Relaxed surfaces of PdAuRe2N4 (Pm)

Miller indices refer to the conventional cell with roughly a = 5.1 Å, b = 2.9 Å, c = 6.7 Å, beta = 104.8°. A slab's termination, or an adsorbate's site, needn't be the most stable one. Unless it was free, the lattice is the bulk crystal's, which may come from another functional.

A (010) slab (8 Au, 32 N, 8 Pd and 16 Re atoms), relaxed in r2SCAN:
64
Lattice="7.3279 0 0 2.5471 8.8017 0 0 0 26.0231" pbc="T T F"
N 5.756 0.897 7.289
N 4.389 8.278 7.432
Pd 3.762 0.126 7.512
Re 2.619 8.598 7.533
N 2.06 6.835 7.772
Au 7.451 6.358 8.267
Au 2.381 2.331 8.632
N 0.549 1.407 8.699
N 4.268 3.117 8.719
N 5.527 5.8 8.661
Re 5.788 2.017 8.812
Re 3.829 6.637 8.902
N 6.607 3.419 9.944
Pd 8.444 4.347 10.01
Re 4.812 4.589 10.022
N 2.886 5.263 10.061
N 5.327 0.827 10.222
N 4.289 7.951 10.224
Re 7.32 0.264 10.265
Pd 6.114 8.769 10.276
N 5.705 5.689 11.521
Re 3.754 6.398 11.533
Au 7.499 6.599 11.49
N 9.312 7.546 11.484
N 0.8 1.413 11.615
Re 6.159 2.073 11.648
Au 2.588 2.319 11.587
N 4.422 3.21 11.592
Re 7.287 0.16 13.012
N 5.312 0.852 13.012
N 6.681 3.517 13.012
Pd 8.486 4.409 13.012
Re 4.879 4.629 13.012
N 2.927 5.294 13.012
N 4.224 7.801 13.012
Pd 6.083 8.726 13.012
N 0.8 1.413 14.408
Re 6.159 2.073 14.375
Au 2.588 2.319 14.436
N 4.422 3.21 14.431
N 5.705 5.689 14.502
Re 3.754 6.398 14.49
Au 7.499 6.599 14.533
N 9.312 7.546 14.539
Pd 6.114 8.769 15.747
Re 7.32 0.264 15.758
N 5.327 0.827 15.801
N 4.289 7.951 15.799
Pd 8.444 4.347 16.013
Re 4.812 4.589 16.001
N 2.886 5.263 15.962
N 6.607 3.419 16.079
Re 3.829 6.637 17.121
Re 5.788 2.017 17.211
N 0.549 1.407 17.324
N 4.268 3.117 17.304
Au 2.381 2.331 17.391
N 5.527 5.8 17.362
Au 7.451 6.358 17.756
N 2.06 6.835 18.251
Pd 3.762 0.126 18.511
Re 2.619 8.598 18.49
N 4.389 8.278 18.591
N 5.756 0.897 18.734

A (010) slab with Au2N6Re4 beyond the crystal's formula (8 Au, 30 N, 6 Pd and 16 Re atoms), relaxed in r2SCAN:
60
Lattice="6.6141 0 0 2.2874 9.7516 0 0 0 26.0231" pbc="T T F"
N 6.965 1.865 7.228
N 8.22 8.302 7.178
Au 6.262 8.759 7.385
N 4.373 9.188 7.518
Re 0.509 0.065 7.697
Au 4.404 5.097 8.606
N 6.3 4.44 8.721
N 2.498 5.669 8.72
Re 6.914 2.677 8.887
Re 8.346 7.428 8.855
N 1.763 3.054 9.999
Re 7.74 5.155 9.987
N 5.615 2.009 10.141
N 6.859 6.99 10.094
Re 0.096 0.18 10.246
Pd 3.719 2.546 10.198
Pd 4.923 7.445 10.224
N 2.976 7.971 10.225
Au 3.411 0.048 11.503
N 1.495 0.566 11.545
Au 4.498 4.887 11.547
N 7.645 9.249 11.528
Re 7.066 2.344 11.63
N 6.509 4.371 11.581
N 2.516 5.379 11.555
Re 8.195 7.176 11.644
Re 0.069 0.205 13.012
N 5.649 2.002 13.012
Pd 3.731 2.52 13.012
N 1.789 3.054 13.012
Re 7.751 5.08 13.012
N 6.739 6.875 13.012
Pd 4.848 7.387 13.012
N 2.894 7.94 13.012
Re 7.066 2.344 14.394
N 6.509 4.371 14.442
Re 8.195 7.176 14.379
Au 3.411 0.048 14.52
N 1.495 0.566 14.478
Au 4.498 4.887 14.476
N 2.516 5.379 14.468
N 7.645 9.249 14.495
Re 0.096 0.18 15.777
Pd 3.719 2.546 15.825
Pd 4.923 7.445 15.799
N 2.976 7.971 15.798
N 5.615 2.009 15.882
N 6.859 6.99 15.929
N 1.763 3.054 16.024
Re 7.74 5.155 16.037
Re 6.914 2.677 17.136
Re 8.346 7.428 17.168
N 6.3 4.44 17.302
N 2.498 5.669 17.303
Au 4.404 5.097 17.417
Re 0.509 0.065 18.326
N 4.373 9.188 18.505
Au 6.262 8.759 18.638
N 6.965 1.865 18.795
N 8.22 8.302 18.845

A (010) slab with N2 beyond the crystal's formula (8 Au, 34 N, 8 Pd and 16 Re atoms), relaxed in r2SCAN:
66
Lattice="6.6141 0 0 2.2874 9.7516 0 0 0 26.0231" pbc="T T F"
N 0.47 0.677 7.098
N 6.416 4.15 7.106
Au 4.517 4.825 7.07
N 2.609 5.288 7.32
Re 6.963 2.468 7.631
Re 1.333 5.045 8.443
N 1.83 2.979 8.666
N 6.939 6.755 8.734
Pd 5.042 7.24 8.698
N 3.145 7.899 8.721
Pd 3.788 2.521 8.837
Re 2.505 9.546 8.767
N 5.666 2.124 8.922
N 1.517 0.505 10.02
N 7.664 9.183 10.023
Au 5.724 9.726 9.951
Au 4.608 4.872 10.132
N 2.581 5.335 10.084
Re 8.226 7.093 10.058
Re 7.128 2.339 10.246
N 6.635 4.34 10.16
Re 0.085 0.156 11.491
N 5.695 1.99 11.627
Pd 3.781 2.5 11.619
N 1.822 3.03 11.604
Re 1.249 5.084 11.64
N 6.894 6.889 11.583
Pd 4.947 7.4 11.567
N 2.942 7.917 11.551
N 1.452 0.472 13.012
Re 7.098 2.25 13.012
N 6.558 4.315 13.012
Au 4.616 4.887 13.012
N 2.705 5.384 13.012
Re 1.712 7.202 13.012
N 7.719 9.242 13.012
Au 5.715 9.744 13.012
N 5.695 1.99 14.396
Pd 3.781 2.5 14.405
N 1.822 3.03 14.42
Re 1.249 5.084 14.383
N 6.894 6.889 14.44
Re 0.085 0.156 14.532
Pd 4.947 7.4 14.456
N 2.942 7.917 14.472
Re 7.128 2.339 15.777
N 6.635 4.34 15.863
Au 4.608 4.872 15.891
N 2.581 5.335 15.939
N 1.517 0.505 16.003
Re 8.226 7.093 15.965
N 7.664 9.183 16
Au 5.724 9.726 16.072
N 5.666 2.124 17.101
Pd 3.788 2.521 17.186
N 6.939 6.755 17.289
Pd 5.042 7.24 17.325
N 3.145 7.899 17.302
Re 2.505 9.546 17.257
N 1.83 2.979 17.357
Re 1.333 5.045 17.58
Re 6.963 2.468 18.392
N 2.609 5.288 18.703
N 0.47 0.677 18.925
N 6.416 4.15 18.917
Au 4.517 4.825 18.953

A (010) slab with N6Pd2Re4 beyond the crystal's formula (6 Au, 30 N, 8 Pd and 16 Re atoms), relaxed in r2SCAN:
60
Lattice="6.6141 0 0 2.2874 9.7516 0 0 0 26.0231" pbc="T T F"
N 6.472 0.967 7.218
N 7.486 4.266 7.206
Pd 4.594 1.505 7.681
N 2.663 2.003 7.726
Re 1.024 2.466 7.667
Re 7.429 5.161 8.824
N 6.725 6.902 8.766
Pd 4.836 7.443 8.809
N 2.967 8.067 8.772
Re 6.598 0.039 8.851
Au 4.33 4.885 10.011
N 2.425 5.426 9.975
Re 8.161 7.277 10.035
Au 3.31 0.096 10.065
N 1.39 0.6 10.136
N 6.268 4.355 10.117
N 7.531 9.334 10.103
Re 7.055 2.44 10.292
Pd 3.695 2.569 11.538
N 1.757 3.054 11.491
Re 7.697 5.151 11.51
Re 6.596 0.263 11.596
N 5.589 2.059 11.566
N 6.757 6.943 11.58
Pd 4.8 7.458 11.585
N 2.802 7.988 11.603
Au 3.319 0.09 13.012
N 1.384 0.604 13.012
Re 6.988 2.402 13.012
N 6.472 4.411 13.012
Au 4.454 4.939 13.012
N 2.483 5.429 13.012
Re 8.159 7.226 13.012
N 7.565 9.281 13.012
Re 6.596 0.263 14.427
N 6.757 6.943 14.444
Pd 4.8 7.458 14.438
N 2.802 7.988 14.42
N 5.589 2.059 14.457
Pd 3.695 2.569 14.485
N 1.757 3.054 14.532
Re 7.697 5.151 14.513
Re 7.055 2.44 15.731
N 1.39 0.6 15.887
N 6.268 4.355 15.906
N 7.531 9.334 15.92
Au 3.31 0.096 15.958
Au 4.33 4.885 16.012
N 2.425 5.426 16.048
Re 8.161 7.277 15.988
Re 6.598 0.039 17.172
Re 7.429 5.161 17.199
Pd 4.836 7.443 17.214
N 6.725 6.902 17.257
N 2.967 8.067 17.251
Pd 4.594 1.505 18.342
N 2.663 2.003 18.298
Re 1.024 2.466 18.356
N 6.472 0.967 18.805
N 7.486 4.266 18.817

A (010) slab (8 Au, 32 N, 8 Pd and 16 Re atoms), relaxed in r2SCAN:
64
Lattice="7.3279 0 0 2.5471 8.8017 0 0 0 26.0231" pbc="T T F"
N 5.282 5.714 7.257
Au 7.268 6.498 7.293
N 9.201 7.167 7.301
Re 3.63 6.799 7.515
N 4.238 8.523 7.853
Pd 3.597 0.139 8.434
N 5.507 0.786 8.693
N 3.126 5.24 8.693
N 6.77 3.526 8.758
Pd 1.267 4.377 8.794
Re 5.241 4.559 8.795
Re 9.776 8.771 8.9
Au 2.602 2.264 9.931
N 4.424 3.171 9.934
N 0.821 1.354 10.038
Re 6.225 2.006 10.033
N 5.675 5.767 10.197
Au 7.456 6.643 10.209
N 9.282 7.456 10.219
Re 3.697 6.326 10.276
Re 7.299 0.19 11.505
N 5.348 0.885 11.533
N 4.292 7.84 11.462
Pd 6.101 8.798 11.49
N 6.618 3.388 11.599
Pd 8.465 4.265 11.627
Re 4.886 4.518 11.644
N 2.91 5.162 11.632
N 0.789 1.27 13.012
Re 6.187 1.972 13.012
Au 2.562 2.17 13.012
N 4.373 3.072 13.012
N 5.721 5.742 13.012
Re 3.767 6.436 13.012
Au 7.522 6.693 13.012
N 9.384 7.618 13.012
N 6.618 3.388 14.424
Pd 8.465 4.265 14.397
Re 4.886 4.518 14.379
N 2.91 5.162 14.391
Re 7.299 0.19 14.519
N 5.348 0.885 14.49
Pd 6.101 8.798 14.533
N 4.292 7.84 14.561
Re 3.697 6.326 15.747
N 5.675 5.767 15.826
Au 7.456 6.643 15.814
N 9.282 7.456 15.804
N 0.821 1.354 15.985
Re 6.225 2.006 15.991
Au 2.602 2.264 16.092
N 4.424 3.171 16.089
Re 9.776 8.771 17.123
Pd 1.267 4.377 17.229
Re 5.241 4.559 17.228
N 5.507 0.786 17.33
N 6.77 3.526 17.265
N 3.126 5.24 17.33
Pd 3.597 0.139 17.589
N 4.238 8.523 18.17
Re 3.63 6.799 18.508
Au 7.268 6.498 18.73
N 9.201 7.167 18.722
N 5.282 5.714 18.766

A (010) slab with N6Pd2Re4 beyond the crystal's formula (6 Au, 30 N, 8 Pd and 16 Re atoms), relaxed in r2SCAN:
60
Lattice="6.6141 0 0 2.2874 9.7516 0 0 0 26.0231" pbc="T T F"
N 0.183 0.514 7.205
N 1.308 3.776 7.303
Re 6.667 2.33 7.729
N 5.015 2.758 7.84
Pd 2.998 2.754 8.545
N 7.13 6.591 8.748
Pd 5.262 7.172 8.788
N 3.395 7.777 8.787
Re 1.27 4.811 8.866
Re 2.688 9.504 8.851
Re 1.917 7.076 9.975
N 7.864 9.151 10.003
Au 5.932 9.711 10.003
N 1.727 0.44 10.115
Au 4.719 4.739 10.106
N 2.778 5.236 10.071
Re 0.698 2.23 10.234
N 6.698 4.243 10.227
N 5.873 1.883 11.539
Pd 3.965 2.401 11.537
N 2.015 2.926 11.539
Re 0.3 0.101 11.607
Re 1.472 5.029 11.645
N 7.131 6.796 11.576
Pd 5.176 7.309 11.554
N 3.154 7.842 11.588
N 1.699 0.43 13.012
Re 0.694 2.238 13.012
N 6.786 4.255 13.012
Au 4.827 4.801 13.012
N 2.923 5.341 13.012
Re 1.933 7.142 13.012
N 7.869 9.15 13.012
Au 5.914 9.671 13.012
Re 0.3 0.101 14.417
Re 1.472 5.029 14.378
N 7.131 6.796 14.447
N 3.154 7.842 14.435
N 5.873 1.883 14.484
Pd 3.965 2.401 14.487
N 2.015 2.926 14.484
Pd 5.176 7.309 14.469
Re 0.698 2.23 15.789
N 6.698 4.243 15.797
N 1.727 0.44 15.908
Au 4.719 4.739 15.917
N 2.778 5.236 15.953
Re 1.917 7.076 16.048
N 7.864 9.151 16.02
Au 5.932 9.711 16.02
Re 1.27 4.811 17.157
Pd 5.262 7.172 17.236
N 3.395 7.777 17.236
Re 2.688 9.504 17.172
N 7.13 6.591 17.275
Pd 2.998 2.754 17.479
N 5.015 2.758 18.183
Re 6.667 2.33 18.294
N 1.308 3.776 18.72
N 0.183 0.514 18.818
